Relaxed surfaces of Sn (I4/mmm)

Miller indices refer to the conventional cell with roughly a = 4.1 Å, c = 7.4 Å. A slab's termination, or an adsorbate's site, needn't be the most stable one. Unless it was free, the lattice is the bulk crystal's, which may come from another functional.

A (321) slab (Sn28), relaxed in r2SCAN+rVV10 with the first 12 atoms held:
28
Lattice="4.6662 0 0 0.4939 11.6764 0 0 0 29.1879" pbc="T T F"
Sn 4.035 9.412 11.594
Sn 1.619 11.116 12.026
Sn 4.672 2.123 12.708
Sn 2.256 3.827 13.14
Sn 1.136 6.511 13.821
Sn 3.387 8.215 14.253
Sn 2.267 10.899 14.935
Sn 4.024 0.927 15.367
Sn 2.904 3.611 16.048
Sn 0.489 5.315 16.48
Sn 4.035 7.999 17.162
Sn 1.619 9.703 17.594
Sn 0.678 8.254 7.399
Sn 3.118 3.816 7.811
Sn 0.753 5.498 8.212
Sn 2.993 9.217 8.847
Sn 1.777 0.306 9.332
Sn 4.063 1.917 9.821
Sn 3.438 5.2 10.651
Sn 1.246 7.205 10.673
Sn 3.914 0.233 18.515
Sn 1.722 2.238 18.537
Sn 1.097 5.521 19.367
Sn 3.384 7.132 19.856
Sn 2.661 9.898 20.341
Sn 4.407 1.94 20.976
Sn 2.042 3.622 21.377
Sn 4.976 10.86 21.789

A (321) slab (Sn38), relaxed in r2SCAN+rVV10 with the first 10 atoms held:
38
Lattice="4.6662 0 0 0.4939 11.6764 0 0 0 34.7555" pbc="T T F"
Sn 2.267 10.899 14.935
Sn 4.024 0.927 15.367
Sn 2.904 3.611 16.048
Sn 0.489 5.315 16.48
Sn 4.035 7.999 17.162
Sn 1.619 9.703 17.594
Sn 4.672 0.71 18.275
Sn 2.256 2.414 18.707
Sn 1.136 5.098 19.389
Sn 3.387 6.802 19.821
Sn 0.654 8.266 7.478
Sn 3.124 3.828 7.672
Sn 0.75 5.482 8.185
Sn 2.967 9.199 8.94
Sn 1.726 0.287 9.428
Sn 4.012 1.946 9.708
Sn 3.356 5.197 10.565
Sn 1.156 7.203 10.657
Sn 3.985 9.391 11.715
Sn 1.521 11.176 12.122
Sn 4.627 2.188 12.579
Sn 2.255 3.84 13.101
Sn 1.068 6.446 13.82
Sn 3.326 8.132 14.261
Sn 2.328 9.57 20.495
Sn 4.586 11.256 20.935
Sn 2.905 2.185 21.655
Sn 0.533 3.838 22.177
Sn 4.133 6.525 22.633
Sn 1.668 8.31 23.04
Sn 4.498 10.498 24.099
Sn 1.804 0.828 24.19
Sn 1.148 4.079 25.048
Sn 3.435 5.738 25.328
Sn 2.687 8.503 25.816
Sn 4.41 0.543 26.571
Sn 2.036 2.198 27.083
Sn 5 9.436 27.278

A (312) slab (Sn26), relaxed in r2SCAN+rVV10 with the first 10 atoms held:
26
Lattice="4.6662 0 0 -2.4046 10.7225 0 0 0 29.1018" pbc="T T F"
Sn -1.279 8.388 11.99
Sn 2.904 3.453 12.261
Sn 0.489 4.938 13.203
Sn 0.005 0.004 13.474
Sn 2.256 1.488 14.415
Sn -0.632 7.276 14.686
Sn 1.619 8.76 15.628
Sn 1.136 3.826 15.899
Sn 3.387 5.311 16.841
Sn 2.904 0.376 17.112
Sn 0.281 2.786 7.867
Sn 1.784 6.636 8.134
Sn 1.902 10.554 8.443
Sn -0.589 8.516 8.754
Sn 2.644 4.005 9.267
Sn 0.618 1.943 10.735
Sn 1.122 6.843 11.01
Sn 0.416 10.642 11.027
Sn 0.502 1.921 18.092
Sn -1.196 8.845 18.075
Sn 1.007 6.821 18.367
Sn -1.019 4.759 19.835
Sn 2.214 0.247 20.348
Sn 1.984 8.932 20.659
Sn -0.159 2.128 20.968
Sn 1.344 5.978 21.235

A (312) slab (Sn36), relaxed in r2SCAN+rVV10 with the first 8 atoms held:
36
Lattice="4.6662 0 0 -2.4046 10.7225 0 0 0 35.1647" pbc="T T F"
Sn 1.619 8.76 15.628
Sn 1.136 3.826 15.899
Sn 3.387 5.311 16.841
Sn 2.904 0.376 17.112
Sn 0.489 1.861 18.053
Sn 2.267 7.649 18.324
Sn -0.148 9.133 19.266
Sn -0.632 4.199 19.537
Sn 0.444 2.585 7.849
Sn 1.976 6.547 8.048
Sn 2.028 10.426 8.535
Sn -0.398 8.452 8.687
Sn 2.818 3.917 9.145
Sn 0.851 1.961 10.79
Sn 1.337 6.89 10.911
Sn 0.626 10.661 11.127
Sn -1.069 8.397 11.949
Sn 3.134 3.605 12.121
Sn 0.737 5.074 13.204
Sn 0.086 0.008 13.592
Sn 2.383 1.642 14.386
Sn -0.62 7.286 14.664
Sn 1.608 5.673 20.5
Sn 1.01 0.595 20.779
Sn 3.306 2.229 21.573
Sn 0.251 7.885 21.96
Sn 2.52 9.355 23.043
Sn 2.057 4.563 23.216
Sn 0.362 2.299 24.037
Sn -0.35 6.07 24.254
Sn 2.541 0.276 24.374
Sn -1.83 9.042 26.02
Sn 1.385 4.508 26.478
Sn 3.626 2.533 26.63
Sn -0.989 6.413 27.117
Sn 0.544 10.375 27.316

A (107) slab (Sn60), relaxed in r2SCAN+rVV10 with the first 24 atoms held:
60
Lattice="8.1232 0 0 -2.0308 14.6837 0 0 0 29.252" pbc="T T F"
Sn 2.031 9.019 11.939
Sn 6.092 9.019 11.939
Sn 0 11.191 12.226
Sn 4.062 11.191 12.226
Sn 2.031 5.087 12.957
Sn 6.092 5.087 12.957
Sn 0 7.259 13.244
Sn 4.062 7.259 13.244
Sn 2.031 1.155 13.974
Sn 6.092 1.155 13.974
Sn 0 3.327 14.261
Sn 4.062 3.327 14.261
Sn 0 11.906 14.991
Sn 4.062 11.906 14.991
Sn 2.031 14.078 15.278
Sn 6.092 14.078 15.278
Sn 0 7.974 16.008
Sn 4.062 7.974 16.008
Sn 2.031 10.146 16.295
Sn 6.092 10.146 16.295
Sn 0 4.042 17.026
Sn 4.062 4.042 17.026
Sn 2.031 6.214 17.313
Sn 6.092 6.214 17.313
Sn 7.899 1.075 7.099
Sn 2.045 12.797 7.9
Sn 5.247 0.746 8.212
Sn 6.165 13.062 8.233
Sn 2.106 8.8 8.955
Sn 6.029 8.77 8.962
Sn -0.016 11.049 9.118
Sn 4.148 11.139 9.084
Sn 0.06 2.291 9.749
Sn 4.052 2.583 10.081
Sn 1.919 4.636 10.101
Sn 6.214 4.585 10.129
Sn 4.066 6.78 10.081
Sn 0.013 6.932 10.055
Sn 2.036 13.129 10.897
Sn 6.113 13.164 11.147
Sn 6.146 0.642 11.206
Sn 2.092 0.668 11.178
Sn 2.04 2.068 18.108
Sn -1.972 14.558 18.052
Sn 2.09 14.606 18.065
Sn 6.128 2.105 18.361
Sn 1.92 10.583 19.147
Sn 6.207 10.668 19.126
Sn -0.029 8.315 19.194
Sn 4.114 8.452 19.174
Sn 4.03 12.661 19.159
Sn 0.081 12.941 19.502
Sn 4.024 4.099 20.134
Sn 0.107 4.18 20.169
Sn 6.056 6.423 20.301
Sn 2.085 6.482 20.286
Sn 2.029 2.16 21.024
Sn 5.23 14.488 21.04
Sn 6.163 2.469 21.355
Sn -0.242 14.144 22.155

A (314) slab (Sn30), relaxed in r2SCAN+rVV10 with the first 12 atoms held:
30
Lattice="4.6662 0 0 -1.1308 12.3478 0 0 0 29.492" pbc="T T F"
Sn 0.005 4.006 11.822
Sn 4.024 6.864 12.405
Sn 2.904 0.505 12.875
Sn 2.256 3.362 13.458
Sn 0.005 9.351 13.928
Sn -0.642 12.208 14.511
Sn 2.904 5.849 14.981
Sn 2.256 8.706 15.564
Sn 1.136 2.347 16.034
Sn 0.489 5.204 16.617
Sn 2.904 11.193 17.087
Sn 3.387 1.702 17.67
Sn 0.199 11.119 7.036
Sn 2.903 6.724 8.058
Sn 2.499 9.654 8.133
Sn 1.38 1.461 8.431
Sn 0.582 5.199 9
Sn -0.625 11.33 10.016
Sn 3.689 1.643 10.269
Sn 1.767 7.417 10.755
Sn 1.59 10.214 11.473
Sn 0.672 7.843 18.019
Sn 0.495 10.64 18.737
Sn -0.297 4.066 19.223
Sn 2.886 6.726 19.477
Sn 2.81 0.51 20.492
Sn 2.012 4.248 21.061
Sn -0.237 8.402 21.359
Sn -0.641 11.332 21.434
Sn 2.063 6.937 22.456

A (314) slab (Sn40), relaxed in r2SCAN+rVV10 with the first 12 atoms held:
40
Lattice="4.6662 0 0 -1.1308 12.3478 0 0 0 34.7569" pbc="T T F"
Sn -0.642 12.208 14.511
Sn 2.904 5.849 14.981
Sn 2.256 8.706 15.564
Sn 1.136 2.347 16.034
Sn 0.489 5.204 16.617
Sn 2.904 11.193 17.087
Sn 3.387 1.702 17.67
Sn 1.136 7.691 18.14
Sn 0.489 10.548 18.723
Sn 4.035 4.189 19.193
Sn 3.387 7.046 19.776
Sn 2.267 0.687 20.246
Sn 0.127 10.93 7.085
Sn 2.987 6.629 8.034
Sn 2.424 9.521 8.252
Sn 1.3 1.336 8.374
Sn 0.669 5.129 8.94
Sn -0.612 11.264 10.07
Sn 3.603 1.526 10.214
Sn 1.807 7.413 10.72
Sn -0.051 3.961 11.617
Sn 1.646 10.233 11.561
Sn -0.58 6.823 12.382
Sn 2.891 0.632 12.949
Sn 2.201 3.463 13.387
Sn -0.02 9.343 13.955
Sn 1.645 3.551 20.802
Sn -0.576 9.432 21.37
Sn 3.4 12.263 21.808
Sn 2.205 6.071 22.375
Sn 1.676 8.934 23.14
Sn -0.022 2.662 23.196
Sn -0.183 5.482 24.037
Sn 2.688 11.369 24.543
Sn 2.236 1.63 24.687
Sn 0.956 7.766 25.816
Sn 0.325 11.559 26.382
Sn 3.867 3.374 26.505
Sn 3.304 6.266 26.723
Sn 1.498 1.965 27.671

A (114) slab (Sn20), relaxed in r2SCAN+rVV10:
20
Lattice="5.744 0 0 2.872 6.8204 0 0 0 28.9094" pbc="T T F"
Sn 2.872 1.593 7.635
Sn 5.744 2.725 7.933
Sn 5.744 5.607 8.602
Sn 2.872 5.626 9.53
Sn 2.872 2.783 10.263
Sn 5.744 3.282 10.969
Sn 5.744 0.42 11.906
Sn 2.872 0.836 12.482
Sn 5.744 4.822 13.39
Sn 2.872 5.148 13.994
Sn 2.872 2.348 14.915
Sn 5.744 2.674 15.52
Sn 2.872 6.66 16.427
Sn 2.872 0.255 17.003
Sn 5.744 4.214 17.941
Sn 2.872 4.713 18.646
Sn 2.872 1.871 19.379
Sn 5.744 1.889 20.307
Sn 5.744 4.771 20.976
Sn 2.872 5.903 21.274

A (100) slab (Sn16), relaxed in r2SCAN+rVV10:
16
Lattice="4.0616 0 0 0 7.3552 0 0 0 30.5265" pbc="T T F"
Sn 0 0.014 8.281
Sn 2.031 2.209 9.044
Sn 2.031 5.169 9.043
Sn 0 1.47 11.154
Sn 0 5.895 11.155
Sn 2.031 2.241 13.26
Sn 2.031 5.121 13.262
Sn 0 1.428 15.261
Sn 0 5.927 15.265
Sn 2.031 2.235 17.264
Sn 2.031 5.114 17.267
Sn 0 1.46 19.371
Sn 0 5.885 19.373
Sn 2.031 2.186 21.484
Sn 2.031 5.146 21.483
Sn 0 7.341 22.246

A (213) slab (Sn22), relaxed in r2SCAN+rVV10 with the first 10 atoms held:
22
Lattice="4.6662 0 0 1.7677 8.9084 0 0 0 30.094" pbc="T T F"
Sn 4.024 7.535 11.519
Sn 2.904 1.276 12.737
Sn 2.256 4.182 12.978
Sn 2.904 6.831 14.197
Sn 0.489 0.829 14.438
Sn 1.136 3.478 15.656
Sn 5.155 6.384 15.897
Sn 4.035 0.125 17.116
Sn 3.387 3.032 17.357
Sn 4.035 5.681 18.575
Sn 4.728 8.258 8.324
Sn 4.52 4.005 8.519
Sn 2.267 2.174 9.092
Sn 2.386 6.483 9.184
Sn 4.733 0.594 10.464
Sn 4.656 4.673 11.32
Sn 3.402 8.542 18.774
Sn 1.558 3.713 19.63
Sn 5.673 6.733 20.91
Sn 4.024 2.133 21.001
Sn 1.77 0.302 21.575
Sn 3.33 4.958 21.77

A (211) slab (Sn18), relaxed in r2SCAN+rVV10:
18
Lattice="4.6662 0 0 -0.6369 7.373 0 0 0 29.4662" pbc="T T F"
Sn 0.162 3.226 7.924
Sn 4.487 0.185 7.963
Sn 2.494 4.659 8.97
Sn 1.383 7.35 9.909
Sn 4.124 1.956 10.559
Sn 2.881 4.405 11.858
Sn 0.506 6.002 12.459
Sn 0.019 1.135 13.427
Sn 2.284 2.723 14.17
Sn 1.108 5.31 15.296
Sn 3.373 6.899 16.039
Sn 2.886 2.031 17.007
Sn 0.512 3.629 17.609
Sn 3.935 6.077 18.907
Sn 2.009 0.684 19.557
Sn 0.898 3.375 20.496
Sn 4.209 0.476 21.503
Sn 3.23 4.808 21.543

A (215) slab (Sn28), relaxed in r2SCAN+rVV10 with the first 12 atoms held:
28
Lattice="7.4005 0 0 -1.8276 7.1712 0 0 0 29.2082" pbc="T T F"
Sn 5.881 5.782 11.713
Sn 5.175 2.88 11.78
Sn 1.831 0.878 12.923
Sn 2.537 3.779 12.856
Sn 6.594 1.777 13.999
Sn 4.06 6.046 14.066
Sn 1.423 6.946 15.142
Sn 0.716 4.044 15.209
Sn 5.479 4.944 16.285
Sn 4.773 2.042 16.352
Sn 2.136 2.941 17.429
Sn 1.429 0.039 17.496
Sn 5.819 4.091 7.054
Sn 0.515 6.017 7.786
Sn 3.081 4.596 8.038
Sn 2.175 1.759 8.413
Sn -0.548 2.487 9.253
Sn 4.339 6.796 9.552
Sn 3.618 0.626 10.64
Sn 1.055 4.777 10.571
Sn 6.256 1.045 18.637
Sn 3.692 5.196 18.569
Sn 1.144 6.196 19.657
Sn 0.458 3.334 19.955
Sn 5.136 4.062 20.795
Sn 4.23 1.225 21.17
Sn 4.968 6.975 21.422
Sn 1.492 1.73 22.154

A (112) slab (Sn28), relaxed in r2SCAN+rVV10 with the first 12 atoms held:
28
Lattice="4.6662 0 0 0 11.488 0 0 0 29.619" pbc="T T F"
Sn 1.136 0 11.667
Sn 1.136 5.744 11.667
Sn 3.387 0 13.425
Sn 3.387 5.744 13.425
Sn 4.035 2.872 13.931
Sn 4.035 8.616 13.931
Sn 1.619 2.872 15.688
Sn 1.619 8.616 15.688
Sn 2.267 0 16.194
Sn 2.267 5.744 16.194
Sn 4.518 0 17.952
Sn 4.518 5.744 17.952
Sn 4.308 1.3 7.274
Sn 4.308 4.421 7.274
Sn 1.968 0.145 8.743
Sn 1.968 5.575 8.742
Sn 2.523 8.604 9.308
Sn 3.242 2.86 9.632
Sn 0.182 8.615 11.07
Sn 0.835 2.873 11.349
Sn 0.153 2.873 18.27
Sn 0.806 8.615 18.549
Sn 2.412 2.86 19.987
Sn 3.131 8.604 20.311
Sn 3.686 0.145 20.876
Sn 3.686 5.575 20.877
Sn 1.346 1.3 22.345
Sn 1.346 4.421 22.345

A (102) slab (Sn24), relaxed in r2SCAN+rVV10:
24
Lattice="4.0616 0 0 0 10.9584 0 0 0 29.8829" pbc="T T F"
Sn 2.031 4.643 7.824
Sn 0 2.304 8.165
Sn 0 6.556 8.587
Sn 2.031 0.135 8.78
Sn 0 9.137 9.965
Sn 0 4.199 10.492
Sn 2.031 1.959 11.11
Sn 2.031 8.093 11.852
Sn 0 6.077 12.729
Sn 0 1.013 13.129
Sn 2.031 9.967 13.997
Sn 2.031 4.929 14.617
Sn 0 2.897 15.266
Sn 0 8.817 15.886
Sn 2.031 6.813 16.754
Sn 2.031 1.749 17.154
Sn 0 10.691 18.031
Sn 0 5.867 18.773
Sn 2.031 3.627 19.391
Sn 2.031 9.647 19.918
Sn 0 7.691 21.103
Sn 2.031 1.27 21.296
Sn 2.031 5.522 21.718
Sn 0 3.183 22.059

A (314) slab (Sn30), relaxed in r2SCAN+rVV10 with the first 12 atoms held:
30
Lattice="4.6662 0 0 -1.1308 12.3478 0 0 0 29.6039" pbc="T T F"
Sn -0.642 12.208 11.934
Sn 2.904 5.849 12.405
Sn 2.256 8.706 12.987
Sn 1.136 2.347 13.458
Sn 0.489 5.204 14.04
Sn 2.904 11.193 14.511
Sn 3.387 1.702 15.093
Sn 1.136 7.691 15.564
Sn 0.489 10.548 16.146
Sn 4.035 4.189 16.617
Sn 3.387 7.046 17.199
Sn 2.267 0.687 17.67
Sn 3.046 11.847 7.759
Sn 2.878 2.341 7.937
Sn 1.17 6.981 8.054
Sn 0.747 10.201 8.514
Sn 0.326 4.195 8.985
Sn 3.495 7.023 9.824
Sn 2.884 0.407 10.288
Sn 2.359 3.359 10.902
Sn 0.015 9.368 11.264
Sn 1.61 3.527 18.34
Sn -0.734 9.536 18.702
Sn 4.538 0.14 19.316
Sn 2.796 5.872 19.78
Sn 1.299 8.7 20.619
Sn 0.877 2.693 21.09
Sn 0.455 5.914 21.55
Sn 3.413 10.554 21.667
Sn 3.245 1.048 21.845
